Relaxed crystal structures

PbO2 (Pbcn), relaxed in optB86b-vdW:
{"group": "Pbcn", "cell": {"a": 5.098, "b": 5.984, "c": 5.518}, "sites": [["Pb", "4c", 0, 0.1825, 0.25], ["O", "8d", 0.2643, 0.4094, 0.4313]]}

PbO2 (P-3m1), relaxed in optB86b-vdW:
{"group": "P-3m1", "cell": {"a": 3.407, "c": 4.425}, "sites": [["Pb", "1a", 0, 0, 0], ["O", "2d", "1/3", "2/3", 0.2397]]}

PbOF (P2/c), relaxed in optB86b-vdW:
{"group": "P2/c", "cell": {"a": 5.711, "b": 5.883, "c": 5.81, "beta": 97.15}, "sites": [["Pb", "2e", 0, 0.1498, 0.25], ["Pb", "2f", 0.5, 0.7494, 0.25], ["O", "4g", 0.2413, 0.9481, 0.5131], ["F", "4g", 0.2256, 0.4258, 0.396]]}

PbOF (C2/c), relaxed in optB86b-vdW:
{"group": "C2/c", "cell": {"a": 13.004, "b": 5.296, "c": 5.687, "beta": 111.4}, "sites": [["Pb", "4c", 0.25, 0.25, 0], ["Pb", "4e", 0, 0.2038, 0.25], ["O", "8f", 0.1705, 0.0525, 0.6578], ["F", "8f", 0.0894, 0.4216, 0.9719]]}

BiOF (P4/nmm), relaxed in optB86b-vdW:
{"group": "P4/nmm", "origin": 2, "cell": {"a": 3.762, "c": 6.191}, "sites": [["Bi", "2c", 0.25, 0.25, 0.2102], ["O", "2a", 0.75, 0.25, 0], ["F", "2c", 0.25, 0.25, 0.6481]]}

Pb2HgO2Cl2 (C2/m), relaxed in optB86b-vdW:
{"group": "C2/m", "cell": {"a": 11.779, "b": 3.933, "c": 7.862, "beta": 122.93}, "sites": [["Hg", "2a", 0, 0, 0], ["Pb", "4i", 0.8203, 0, 0.2496], ["O", "4i", 0.1931, 0, 0.0663], ["Cl", "4i", 0.5688, 0, 0.3424]]}

TlPb2O2Cl3 (C2/m), relaxed in optB86b-vdW:
{"group": "C2/m", "cell": {"a": 12.089, "b": 3.953, "c": 8.505, "beta": 116.26}, "sites": [["Tl", "2a", 0, 0, 0], ["Pb", "4i", 0.3371, 0, 0.2264], ["O", "4i", 0.8534, 0, 0.0613], ["Cl", "4i", 0.6315, 0, 0.2548], ["Cl", "2c", 0, 0, 0.5]]}

TlPb2O2Cl3 (C2/m), relaxed in r2SCAN+rVV10:
{"group": "C2/m", "cell": {"a": 11.985, "b": 3.95, "c": 8.488, "beta": 116.21}, "sites": [["Tl", "2a", 0, 0, 0], ["Pb", "4i", 0.3381, 0, 0.2248], ["O", "4i", 0.8536, 0, 0.0609], ["Cl", "4i", 0.6293, 0, 0.2527], ["Cl", "2c", 0, 0, 0.5]]}

TlPb2O2Br3 (C2/m), relaxed in r2SCAN+rVV10:
{"group": "C2/m", "cell": {"a": 12.161, "b": 4.037, "c": 9.171, "beta": 118.09}, "sites": [["Tl", "2a", 0, 0, 0], ["Pb", "4i", 0.345, 0, 0.2074], ["O", "4i", 0.8552, 0, 0.0561], ["Br", "4i", 0.6365, 0, 0.2554], ["Br", "2c", 0, 0, 0.5]]}

TlPb2O2Br3 (C2/m), relaxed in optB86b-vdW:
{"group": "C2/m", "cell": {"a": 12.245, "b": 4.041, "c": 9.194, "beta": 118.11}, "sites": [["Tl", "2a", 0, 0, 0], ["Pb", "4i", 0.3443, 0, 0.2088], ["O", "4i", 0.8546, 0, 0.0568], ["Br", "4i", 0.6373, 0, 0.2574], ["Br", "2c", 0, 0, 0.5]]}
